Relaxed structures: Ge0.9375Sn0.0625/Si0.625Ge0.375 on Si0.375Ge0.625(001)

Each layer is strained to the substrate's lattice, and an alloy is one quasirandom cell.

A superlattice of the two layers (Ge62Si32Sn2), relaxed in r2SCAN:
96
Lattice="7.8743 0 0 0 7.8743 0 0 0 33.827" pbc="T T T"
Ge 0.012 0.005 0.742
Ge 3.945 3.936 0.696
Ge 7.866 3.929 0.713
Ge 3.925 7.873 0.725
Ge 1.975 3.933 2.122
Ge 1.975 0.001 2.189
Ge 5.899 3.939 2.165
Ge 5.899 7.87 2.168
Ge 1.983 1.999 3.579
Ge 5.891 1.969 3.601
Ge 1.968 5.873 3.586
Ge 5.903 5.903 3.618
Ge 0.015 1.991 4.995
Ge 3.922 1.989 5.049
Ge 0.015 5.882 5.044
Ge 3.918 5.881 5.047
Ge 0.077 0.026 6.402
Ge 3.851 7.872 6.442
Ge 3.939 3.934 6.533
Ge 7.872 3.907 6.496
Ge 1.945 0.025 7.94
Sn 5.919 0.018 7.964
Ge 1.951 3.917 7.956
Ge 5.924 3.907 7.97
Ge 1.889 5.912 9.346
Ge 1.969 1.971 9.443
Ge 6 5.809 9.442
Ge 5.898 2.052 9.539
Ge 0.019 1.99 10.924
Ge 0.03 5.886 10.911
Sn 3.92 5.891 10.927
Ge 3.913 1.995 10.95
Ge 0 0 12.342
Ge 3.943 0.087 12.447
Ge 0.032 3.939 12.386
Ge 3.91 3.86 12.492
Ge 1.943 0.017 13.827
Ge 5.937 0.02 13.841
Ge 5.936 3.922 13.842
Ge 1.941 3.923 13.895
Ge 1.932 1.949 15.303
Ge 5.946 1.972 15.302
Ge 1.958 5.927 15.278
Ge 5.92 5.908 15.269
Ge 3.934 1.96 16.685
Ge 0.002 5.917 16.744
Ge 3.939 5.918 16.695
Ge 0.007 1.961 16.781
Ge 3.942 0.008 18.148
Si 0.031 3.944 18.126
Ge 3.906 3.934 18.116
Si 7.873 7.871 18.155
Si 1.941 0.001 19.506
Si 5.936 0.021 19.505
Si 1.94 3.938 19.513
Ge 5.936 3.916 19.492
Si 1.957 5.913 20.844
Si 5.924 1.946 20.873
Si 1.951 1.963 20.851
Ge 5.918 5.93 20.888
Si 0.003 1.961 22.23
Si 3.934 1.959 22.165
Si 0.041 5.912 22.241
Si 3.898 5.913 22.193
Ge 3.905 3.931 23.545
Ge 3.927 0.005 23.575
Si 0.03 3.939 23.557
Si 0.007 7.871 23.584
Si 1.941 0.024 24.941
Si 1.941 3.913 24.938
Ge 5.932 3.969 24.934
Si 5.931 7.844 24.936
Ge 5.924 1.942 26.307
Si 1.95 1.965 26.278
Ge 1.978 5.91 26.301
Si 5.896 5.932 26.329
Ge 0.041 1.962 27.731
Ge 3.898 1.961 27.665
Si 3.953 5.915 27.673
Ge 7.856 5.914 27.737
Si 0.012 0.004 29.128
Si 0.029 3.935 29.101
Ge 3.907 3.962 29.066
Ge 3.925 7.851 29.095
Si 5.926 0.027 30.447
Si 1.948 3.947 30.476
Ge 5.927 3.908 30.455
Si 1.948 7.865 30.485
Si 5.907 1.936 31.832
Si 1.966 1.968 31.81
Si 1.959 5.905 31.829
Ge 5.915 5.938 31.831
Si 0.002 1.958 33.159
Si 3.934 1.959 33.151
Si 0.024 5.913 33.192
Si 3.914 5.913 33.167
